Relaxed structures from a DFT study of Ir(CH3C(O)CC(CH3)O)(C2H4)2 adsorbed on Ir(111)

They can include metastable forms and reference structures, such as a clean host or a free molecule. Learned potentials proposed many of the starting structures, and made any amorphous part.

A slab (C9H14Ir151O2), relaxed in rev-vdW-DF2 with the first 100 atoms held:
176
Lattice="13.643 0 0 -6.8215 11.8152 0 0 0 30" pbc="T T F"
Ir 1.364 0.788 6
Ir 4.093 0.788 6
Ir 6.821 0.788 6
Ir 9.55 0.788 6
Ir 12.279 0.788 6
Ir 0 3.151 6
Ir 2.729 3.151 6
Ir 5.457 3.151 6
Ir 8.186 3.151 6
Ir 10.914 3.151 6
Ir -1.364 5.514 6
Ir 1.364 5.514 6
Ir 4.093 5.514 6
Ir 6.822 5.514 6
Ir 9.55 5.514 6
Ir -2.729 7.877 6
Ir 0 7.877 6
Ir 2.729 7.877 6
Ir 5.457 7.877 6
Ir 8.186 7.877 6
Ir -4.093 10.24 6
Ir -1.364 10.24 6
Ir 1.364 10.24 6
Ir 4.093 10.24 6
Ir 6.822 10.24 6
Ir 0 0 8.228
Ir 2.729 0 8.228
Ir 5.457 0 8.228
Ir 8.186 0 8.228
Ir 10.914 0 8.228
Ir -1.364 2.363 8.228
Ir 1.364 2.363 8.228
Ir 4.093 2.363 8.228
Ir 6.822 2.363 8.228
Ir 9.55 2.363 8.228
Ir -2.729 4.726 8.228
Ir 0 4.726 8.228
Ir 2.729 4.726 8.228
Ir 5.457 4.726 8.228
Ir 8.186 4.726 8.228
Ir -4.093 7.089 8.228
Ir -1.364 7.089 8.228
Ir 1.364 7.089 8.228
Ir 4.093 7.089 8.228
Ir 6.821 7.089 8.228
Ir -5.457 9.452 8.228
Ir -2.729 9.452 8.228
Ir 0 9.452 8.228
Ir 2.729 9.452 8.228
Ir 5.457 9.452 8.228
Ir 0 1.575 10.456
Ir 2.729 1.575 10.456
Ir 5.457 1.575 10.456
Ir 8.186 1.575 10.456
Ir 10.914 1.575 10.456
Ir -1.364 3.938 10.456
Ir 1.364 3.938 10.456
Ir 4.093 3.938 10.456
Ir 6.822 3.938 10.456
Ir 9.55 3.938 10.456
Ir -2.729 6.301 10.456
Ir 0 6.301 10.456
Ir 2.729 6.301 10.456
Ir 5.457 6.301 10.456
Ir 8.186 6.301 10.456
Ir -4.093 8.665 10.456
Ir -1.364 8.665 10.456
Ir 1.364 8.665 10.456
Ir 4.093 8.665 10.456
Ir 6.821 8.665 10.456
Ir -5.457 11.027 10.456
Ir -2.729 11.027 10.456
Ir 0 11.027 10.456
Ir 2.729 11.027 10.456
Ir 5.457 11.027 10.456
Ir 1.364 0.788 12.684
Ir 4.093 0.788 12.684
Ir 6.821 0.788 12.684
Ir 9.55 0.788 12.684
Ir 12.279 0.788 12.684
Ir 0 3.151 12.684
Ir 2.729 3.151 12.684
Ir 5.457 3.151 12.684
Ir 8.186 3.151 12.684
Ir 10.914 3.151 12.684
Ir -1.364 5.514 12.684
Ir 1.364 5.514 12.684
Ir 4.093 5.514 12.684
Ir 6.822 5.514 12.684
Ir 9.55 5.514 12.684
Ir -2.729 7.877 12.684
Ir 0 7.877 12.684
Ir 2.729 7.877 12.684
Ir 5.457 7.877 12.684
Ir 8.186 7.877 12.684
Ir -4.093 10.24 12.684
Ir -1.364 10.24 12.684
Ir 1.364 10.24 12.684
Ir 4.093 10.24 12.684
Ir 6.822 10.24 12.684
Ir 2.733 -0.001 14.896
Ir 5.458 0.007 14.895
Ir 8.187 0.015 14.911
Ir 10.91 0 14.898
Ir -1.365 2.363 14.901
Ir 1.37 2.365 14.9
Ir 4.099 2.388 14.939
Ir 6.83 2.358 14.911
Ir 9.537 2.361 14.928
Ir 0.004 4.729 14.9
Ir 2.746 4.721 14.923
Ir 5.461 4.728 14.922
Ir 8.186 4.721 14.88
Ir 10.912 4.724 14.91
Ir -1.369 7.085 14.9
Ir 1.367 7.089 14.895
Ir 4.109 7.082 14.912
Ir 6.815 7.091 14.905
Ir 9.54 7.084 14.908
Ir 5.468 9.445 14.922
Ir 8.169 9.439 14.938
Ir -2.735 9.451 14.897
Ir 0 9.455 14.896
Ir 2.728 9.454 14.895
Ir -6.819 11.813 14.899
Ir 0.008 1.574 17.09
Ir 2.715 1.565 17.088
Ir 5.455 1.556 17.075
Ir 10.933 1.563 17.077
Ir -1.341 3.942 17.081
Ir 1.355 3.936 17.083
Ir 6.845 3.925 17.083
Ir 9.613 3.905 17.117
Ir -2.717 6.321 17.089
Ir 0 6.306 17.085
Ir 2.692 6.328 17.07
Ir 5.446 6.314 17.143
Ir 8.214 6.308 17.095
Ir -4.074 8.671 17.085
Ir -1.368 8.669 17.085
Ir 1.354 8.672 17.081
Ir 4.05 8.689 17.07
Ir -5.453 11.049 17.087
Ir -2.729 11.027 17.084
Ir -0.015 11.02 17.078
Ir 2.732 11.024 17.081
Ir 5.457 11.042 17.082
Ir 8.178 1.565 17.226
Ir 4.11 3.964 17.166
Ir 6.814 8.644 17.158
O 4.293 4.232 19.216
Ir 8.373 4.723 19.166
C 5.542 6.269 19.183
O 6.665 8.379 19.21
C 8.116 1.719 19.354
H 7.515 0.847 19.67
H 9.151 1.564 19.693
H 6.426 3.01 19.795
C 4.878 5.195 19.85
C 6.139 7.39 19.846
C 7.516 2.978 19.95
H -2.715 4.812 20.09
C 9.998 4.444 20.53
H 10.041 3.408 20.875
H 7.723 3.008 21.04
C 9.053 5.349 21.086
H 9.256 6.425 21.083
C 4.744 5.008 21.342
C 6.195 7.624 21.337
H 4.177 4.087 21.52
H 6.794 8.524 21.517
H 5.184 7.792 21.739
H 5.726 4.919 21.828
H 4.21 5.849 21.807
H 8.385 5.005 21.883
H 6.639 6.78 21.877

A slab (C9H14Ir151O2), relaxed in rev-vdW-DF2 with the first 100 atoms held:
176
Lattice="13.643 0 0 -6.8215 11.8152 0 0 0 30" pbc="T T F"
Ir 1.364 0.788 6
Ir 4.093 0.788 6
Ir 6.821 0.788 6
Ir 9.55 0.788 6
Ir 12.279 0.788 6
Ir 0 3.151 6
Ir 2.729 3.151 6
Ir 5.457 3.151 6
Ir 8.186 3.151 6
Ir 10.914 3.151 6
Ir -1.364 5.514 6
Ir 1.364 5.514 6
Ir 4.093 5.514 6
Ir 6.822 5.514 6
Ir 9.55 5.514 6
Ir -2.729 7.877 6
Ir 0 7.877 6
Ir 2.729 7.877 6
Ir 5.457 7.877 6
Ir 8.186 7.877 6
Ir -4.093 10.24 6
Ir -1.364 10.24 6
Ir 1.364 10.24 6
Ir 4.093 10.24 6
Ir 6.822 10.24 6
Ir 0 0 8.228
Ir 2.729 0 8.228
Ir 5.457 0 8.228
Ir 8.186 0 8.228
Ir 10.914 0 8.228
Ir -1.364 2.363 8.228
Ir 1.364 2.363 8.228
Ir 4.093 2.363 8.228
Ir 6.822 2.363 8.228
Ir 9.55 2.363 8.228
Ir -2.729 4.726 8.228
Ir 0 4.726 8.228
Ir 2.729 4.726 8.228
Ir 5.457 4.726 8.228
Ir 8.186 4.726 8.228
Ir -4.093 7.089 8.228
Ir -1.364 7.089 8.228
Ir 1.364 7.089 8.228
Ir 4.093 7.089 8.228
Ir 6.821 7.089 8.228
Ir -5.457 9.452 8.228
Ir -2.729 9.452 8.228
Ir 0 9.452 8.228
Ir 2.729 9.452 8.228
Ir 5.457 9.452 8.228
Ir 0 1.575 10.456
Ir 2.729 1.575 10.456
Ir 5.457 1.575 10.456
Ir 8.186 1.575 10.456
Ir 10.914 1.575 10.456
Ir -1.364 3.938 10.456
Ir 1.364 3.938 10.456
Ir 4.093 3.938 10.456
Ir 6.822 3.938 10.456
Ir 9.55 3.938 10.456
Ir -2.729 6.301 10.456
Ir 0 6.301 10.456
Ir 2.729 6.301 10.456
Ir 5.457 6.301 10.456
Ir 8.186 6.301 10.456
Ir -4.093 8.665 10.456
Ir -1.364 8.665 10.456
Ir 1.364 8.665 10.456
Ir 4.093 8.665 10.456
Ir 6.821 8.665 10.456
Ir -5.457 11.027 10.456
Ir -2.729 11.027 10.456
Ir 0 11.027 10.456
Ir 2.729 11.027 10.456
Ir 5.457 11.027 10.456
Ir 1.364 0.788 12.684
Ir 4.093 0.788 12.684
Ir 6.821 0.788 12.684
Ir 9.55 0.788 12.684
Ir 12.279 0.788 12.684
Ir 0 3.151 12.684
Ir 2.729 3.151 12.684
Ir 5.457 3.151 12.684
Ir 8.186 3.151 12.684
Ir 10.914 3.151 12.684
Ir -1.364 5.514 12.684
Ir 1.364 5.514 12.684
Ir 4.093 5.514 12.684
Ir 6.822 5.514 12.684
Ir 9.55 5.514 12.684
Ir -2.729 7.877 12.684
Ir 0 7.877 12.684
Ir 2.729 7.877 12.684
Ir 5.457 7.877 12.684
Ir 8.186 7.877 12.684
Ir -4.093 10.24 12.684
Ir -1.364 10.24 12.684
Ir 1.364 10.24 12.684
Ir 4.093 10.24 12.684
Ir 6.822 10.24 12.684
Ir 2.731 0 14.9
Ir 5.456 0.01 14.913
Ir 8.184 0 14.895
Ir -1.358 2.365 14.897
Ir 1.372 2.377 14.913
Ir 4.089 2.357 14.911
Ir 6.813 2.364 14.92
Ir 9.553 2.361 14.9
Ir -2.71 4.718 14.927
Ir 0.019 4.722 14.913
Ir 2.731 4.722 14.941
Ir 5.445 4.706 14.945
Ir 8.181 4.719 14.92
Ir -1.356 7.09 14.893
Ir 1.376 7.081 14.901
Ir 4.091 7.069 14.911
Ir 6.814 7.079 14.902
Ir 9.551 7.084 14.891
Ir 2.729 9.447 14.895
Ir 5.455 9.443 14.897
Ir 8.185 9.445 14.894
Ir -2.727 9.453 14.894
Ir -0.001 9.457 14.902
Ir -6.82 11.812 14.89
Ir 4.095 11.81 14.896
Ir -0.01 1.506 17.058
Ir 2.689 1.535 17.102
Ir 8.211 1.55 17.075
Ir 10.904 1.561 17.082
Ir 9.563 3.931 17.074
Ir -1.382 3.962 17.118
Ir 6.865 3.971 17.127
Ir -2.741 6.319 17.084
Ir 5.465 6.326 17.093
Ir 8.199 6.327 17.079
Ir -0.023 6.362 17.058
Ir 2.717 6.353 17.134
Ir -4.094 8.666 17.082
Ir -1.377 8.672 17.085
Ir 1.366 8.671 17.081
Ir 4.09 8.671 17.084
Ir 6.819 8.662 17.086
Ir -5.47 11.007 17.08
Ir -2.731 11.009 17.075
Ir 0.002 11.034 17.082
Ir 2.729 11.026 17.081
Ir 5.451 11.012 17.081
Ir 5.443 1.553 17.179
Ir 1.304 3.909 17.216
Ir 4.117 3.89 17.216
C 4.761 2.646 18.853
H -0.927 3.946 19.013
C 0.238 3.814 19.07
O 6.809 3.829 19.185
Ir 2.762 5.005 19.265
H 0.366 2.808 19.497
C 3.599 2.147 19.654
C 5.839 3.175 19.68
H 4.237 0.074 19.752
H 0.314 5.877 19.765
C 0.797 4.899 19.937
H 3.664 7.521 19.899
H 2.524 0.358 20.194
O 2.809 3.006 20.164
C 3.543 0.763 20.25
C 2.957 6.834 20.369
H 1.976 7.273 20.572
H 0.787 4.644 21.011
C 5.915 2.934 21.159
C 3.438 5.749 21.152
H 3.806 0.845 21.32
H 6.166 1.875 21.337
H 4.518 5.612 21.266
H 6.707 3.557 21.591
H 4.957 3.142 21.653
H 2.836 5.345 21.971

A slab (C9H14Ir151O2), relaxed in rev-vdW-DF2 with the first 100 atoms held:
176
Lattice="13.643 0 0 -6.8215 11.8152 0 0 0 30" pbc="T T F"
Ir 1.364 0.788 6
Ir 4.093 0.788 6
Ir 6.821 0.788 6
Ir 9.55 0.788 6
Ir 12.279 0.788 6
Ir 0 3.151 6
Ir 2.729 3.151 6
Ir 5.457 3.151 6
Ir 8.186 3.151 6
Ir 10.914 3.151 6
Ir -1.364 5.514 6
Ir 1.364 5.514 6
Ir 4.093 5.514 6
Ir 6.822 5.514 6
Ir 9.55 5.514 6
Ir -2.729 7.877 6
Ir 0 7.877 6
Ir 2.729 7.877 6
Ir 5.457 7.877 6
Ir 8.186 7.877 6
Ir -4.093 10.24 6
Ir -1.364 10.24 6
Ir 1.364 10.24 6
Ir 4.093 10.24 6
Ir 6.822 10.24 6
Ir 0 0 8.228
Ir 2.729 0 8.228
Ir 5.457 0 8.228
Ir 8.186 0 8.228
Ir 10.914 0 8.228
Ir -1.364 2.363 8.228
Ir 1.364 2.363 8.228
Ir 4.093 2.363 8.228
Ir 6.822 2.363 8.228
Ir 9.55 2.363 8.228
Ir -2.729 4.726 8.228
Ir 0 4.726 8.228
Ir 2.729 4.726 8.228
Ir 5.457 4.726 8.228
Ir 8.186 4.726 8.228
Ir -4.093 7.089 8.228
Ir -1.364 7.089 8.228
Ir 1.364 7.089 8.228
Ir 4.093 7.089 8.228
Ir 6.821 7.089 8.228
Ir -5.457 9.452 8.228
Ir -2.729 9.452 8.228
Ir 0 9.452 8.228
Ir 2.729 9.452 8.228
Ir 5.457 9.452 8.228
Ir 0 1.575 10.456
Ir 2.729 1.575 10.456
Ir 5.457 1.575 10.456
Ir 8.186 1.575 10.456
Ir 10.914 1.575 10.456
Ir -1.364 3.938 10.456
Ir 1.364 3.938 10.456
Ir 4.093 3.938 10.456
Ir 6.822 3.938 10.456
Ir 9.55 3.938 10.456
Ir -2.729 6.301 10.456
Ir 0 6.301 10.456
Ir 2.729 6.301 10.456
Ir 5.457 6.301 10.456
Ir 8.186 6.301 10.456
Ir -4.093 8.665 10.456
Ir -1.364 8.665 10.456
Ir 1.364 8.665 10.456
Ir 4.093 8.665 10.456
Ir 6.821 8.665 10.456
Ir -5.457 11.027 10.456
Ir -2.729 11.027 10.456
Ir 0 11.027 10.456
Ir 2.729 11.027 10.456
Ir 5.457 11.027 10.456
Ir 1.364 0.788 12.684
Ir 4.093 0.788 12.684
Ir 6.821 0.788 12.684
Ir 9.55 0.788 12.684
Ir 12.279 0.788 12.684
Ir 0 3.151 12.684
Ir 2.729 3.151 12.684
Ir 5.457 3.151 12.684
Ir 8.186 3.151 12.684
Ir 10.914 3.151 12.684
Ir -1.364 5.514 12.684
Ir 1.364 5.514 12.684
Ir 4.093 5.514 12.684
Ir 6.822 5.514 12.684
Ir 9.55 5.514 12.684
Ir -2.729 7.877 12.684
Ir 0 7.877 12.684
Ir 2.729 7.877 12.684
Ir 5.457 7.877 12.684
Ir 8.186 7.877 12.684
Ir -4.093 10.24 12.684
Ir -1.364 10.24 12.684
Ir 1.364 10.24 12.684
Ir 4.093 10.24 12.684
Ir 6.822 10.24 12.684
Ir 1.366 2.356 14.897
Ir 4.094 2.354 14.897
Ir 6.822 2.353 14.894
Ir 9.548 2.357 14.898
Ir 12.279 2.36 14.898
Ir 0.002 4.723 14.897
Ir 2.73 4.723 14.898
Ir 5.46 4.727 14.903
Ir 8.187 4.742 14.933
Ir 10.911 4.726 14.899
Ir -1.369 7.09 14.902
Ir 1.368 7.09 14.899
Ir 4.088 7.096 14.898
Ir 6.818 7.086 14.896
Ir 9.537 7.087 14.948
Ir 2.744 9.441 14.911
Ir 5.457 9.445 14.902
Ir -5.445 9.466 14.89
Ir -2.735 9.453 14.924
Ir 0.003 9.451 14.896
Ir -4.082 11.804 14.915
Ir -1.377 11.801 14.912
Ir 1.367 11.809 14.898
Ir 4.11 11.799 14.931
Ir 6.803 11.804 14.925
Ir -0.003 1.608 17.078
Ir 2.735 1.591 17.081
Ir 5.453 1.572 17.084
Ir 8.181 1.567 17.083
Ir 10.909 1.59 17.086
Ir -1.371 3.944 17.087
Ir 1.366 3.94 17.086
Ir 4.088 3.927 17.084
Ir 6.806 3.901 17.082
Ir 9.561 3.915 17.085
Ir -2.709 6.293 17.084
Ir -0.004 6.294 17.086
Ir 2.715 6.293 17.085
Ir 5.426 6.253 17.065
Ir -1.338 8.646 17.076
Ir 6.852 8.604 17.084
Ir -4.111 8.682 17.105
Ir 1.367 8.653 17.087
Ir 0.006 11.023 17.077
Ir 2.698 11.026 17.081
Ir 5.415 11.03 17.148
Ir -5.439 11.116 17.087
Ir 8.168 6.261 17.18
Ir 4.106 8.659 17.219
Ir -2.725 11 17.234
C 6.337 8.254 19.022
O 5.467 10.401 19.115
O 7.854 6.414 19.241
C 5.05 9.025 19.159
Ir 7.837 9.841 19.261
C -2.829 10.682 19.337
H -3.432 8.607 19.617
H -1.804 10.407 19.642
H -3.048 11.678 19.749
C 6.945 7.173 19.757
C -3.797 9.622 19.857
H 3.166 9.407 20.12
H 0.306 0.44 20.2
H 3.745 7.73 20.297
C 4.057 8.784 20.275
C -5.804 11.514 20.575
H 2.02 0.086 20.768
H -3.826 9.691 20.963
H 5.802 6.067 21.17
C 6.588 6.841 21.177
H 4.495 9.051 21.253
C 7.362 10.373 21.284
H 6.292 10.28 21.474
H 7.466 6.42 21.683
H 6.214 7.71 21.728
H -5.633 9.863 22.001

A slab (C9H14Ir151O2), relaxed in rev-vdW-DF2 with the first 100 atoms held:
176
Lattice="13.643 0 0 -6.8215 11.8152 0 0 0 30" pbc="T T F"
Ir 1.364 0.788 6
Ir 4.093 0.788 6
Ir 6.821 0.788 6
Ir 9.55 0.788 6
Ir 12.279 0.788 6
Ir 0 3.151 6
Ir 2.729 3.151 6
Ir 5.457 3.151 6
Ir 8.186 3.151 6
Ir 10.914 3.151 6
Ir -1.364 5.514 6
Ir 1.364 5.514 6
Ir 4.093 5.514 6
Ir 6.822 5.514 6
Ir 9.55 5.514 6
Ir -2.729 7.877 6
Ir 0 7.877 6
Ir 2.729 7.877 6
Ir 5.457 7.877 6
Ir 8.186 7.877 6
Ir -4.093 10.24 6
Ir -1.364 10.24 6
Ir 1.364 10.24 6
Ir 4.093 10.24 6
Ir 6.822 10.24 6
Ir 0 0 8.228
Ir 2.729 0 8.228
Ir 5.457 0 8.228
Ir 8.186 0 8.228
Ir 10.914 0 8.228
Ir -1.364 2.363 8.228
Ir 1.364 2.363 8.228
Ir 4.093 2.363 8.228
Ir 6.822 2.363 8.228
Ir 9.55 2.363 8.228
Ir -2.729 4.726 8.228
Ir 0 4.726 8.228
Ir 2.729 4.726 8.228
Ir 5.457 4.726 8.228
Ir 8.186 4.726 8.228
Ir -4.093 7.089 8.228
Ir -1.364 7.089 8.228
Ir 1.364 7.089 8.228
Ir 4.093 7.089 8.228
Ir 6.821 7.089 8.228
Ir -5.457 9.452 8.228
Ir -2.729 9.452 8.228
Ir 0 9.452 8.228
Ir 2.729 9.452 8.228
Ir 5.457 9.452 8.228
Ir 0 1.575 10.456
Ir 2.729 1.575 10.456
Ir 5.457 1.575 10.456
Ir 8.186 1.575 10.456
Ir 10.914 1.575 10.456
Ir -1.364 3.938 10.456
Ir 1.364 3.938 10.456
Ir 4.093 3.938 10.456
Ir 6.822 3.938 10.456
Ir 9.55 3.938 10.456
Ir -2.729 6.301 10.456
Ir 0 6.301 10.456
Ir 2.729 6.301 10.456
Ir 5.457 6.301 10.456
Ir 8.186 6.301 10.456
Ir -4.093 8.665 10.456
Ir -1.364 8.665 10.456
Ir 1.364 8.665 10.456
Ir 4.093 8.665 10.456
Ir 6.821 8.665 10.456
Ir -5.457 11.027 10.456
Ir -2.729 11.027 10.456
Ir 0 11.027 10.456
Ir 2.729 11.027 10.456
Ir 5.457 11.027 10.456
Ir 1.364 0.788 12.684
Ir 4.093 0.788 12.684
Ir 6.821 0.788 12.684
Ir 9.55 0.788 12.684
Ir 12.279 0.788 12.684
Ir 0 3.151 12.684
Ir 2.729 3.151 12.684
Ir 5.457 3.151 12.684
Ir 8.186 3.151 12.684
Ir 10.914 3.151 12.684
Ir -1.364 5.514 12.684
Ir 1.364 5.514 12.684
Ir 4.093 5.514 12.684
Ir 6.822 5.514 12.684
Ir 9.55 5.514 12.684
Ir -2.729 7.877 12.684
Ir 0 7.877 12.684
Ir 2.729 7.877 12.684
Ir 5.457 7.877 12.684
Ir 8.186 7.877 12.684
Ir -4.093 10.24 12.684
Ir -1.364 10.24 12.684
Ir 1.364 10.24 12.684
Ir 4.093 10.24 12.684
Ir 6.822 10.24 12.684
Ir 0.001 0.003 14.904
Ir 8.185 0 14.894
Ir -1.363 2.363 14.9
Ir 1.368 2.362 14.903
Ir 4.086 2.359 14.905
Ir 6.817 2.366 14.898
Ir 9.55 2.362 14.898
Ir -2.729 4.728 14.897
Ir 0.006 4.727 14.898
Ir 2.737 4.735 14.911
Ir 5.454 4.735 14.898
Ir 8.187 4.726 14.889
Ir -4.089 7.103 14.927
Ir -1.361 7.091 14.902
Ir 1.384 7.085 14.922
Ir 4.105 7.105 14.944
Ir 6.818 7.078 14.885
Ir -2.741 9.445 14.926
Ir 2.759 9.439 14.939
Ir -5.457 9.455 14.903
Ir 0.007 9.45 14.901
Ir 5.463 9.456 14.89
Ir -4.107 11.803 14.915
Ir -1.37 11.812 14.897
Ir 4.095 11.81 14.894
Ir 0.006 1.611 17.084
Ir 2.715 1.563 17.092
Ir 5.46 1.572 17.085
Ir 8.176 1.589 17.083
Ir 10.904 1.589 17.077
Ir -1.369 3.944 17.085
Ir 1.368 3.948 17.089
Ir 4.09 3.906 17.076
Ir 6.817 3.942 17.081
Ir 9.554 3.937 17.085
Ir -2.711 6.285 17.082
Ir -0.002 6.303 17.088
Ir 2.716 6.278 17.145
Ir 5.498 6.285 17.137
Ir 8.177 6.27 17.065
Ir 6.875 8.624 17.056
Ir -1.347 8.662 17.084
Ir 1.337 8.684 17.085
Ir -2.721 11.043 17.082
Ir -0.015 11.04 17.088
Ir 2.695 11.064 17.072
Ir 5.438 11.095 17.125
Ir -4.072 8.671 17.177
Ir 4.085 8.748 17.229
Ir -5.496 11.017 17.198
C 7.133 9.798 18.736
C 5.75 10.299 19.078
O -4.425 8.752 19.245
O 4.717 9.311 19.153
Ir 4.127 7.071 19.289
H 4.08 4.328 19.458
C 8.1 9.219 19.646
H 1.934 8.648 19.765
H 6.187 5.489 20.056
H 4.574 11.788 20.108
H 13.157 0.258 20.16
C 4.038 5.162 20.177
C 2.285 7.726 20.243
C 5.554 11.3 20.199
H 1.554 6.914 20.262
C 5.265 5.792 20.562
H 3.208 5.063 20.886
C 7.823 9.087 21.113
C 3.337 7.778 21.183
H 5.595 10.796 21.18
H 6.823 8.653 21.266
H 3.802 8.739 21.417
H 5.401 6.168 21.579
H 8.584 8.454 21.582
H -5.812 10.08 21.588
H 3.401 7.024 21.971
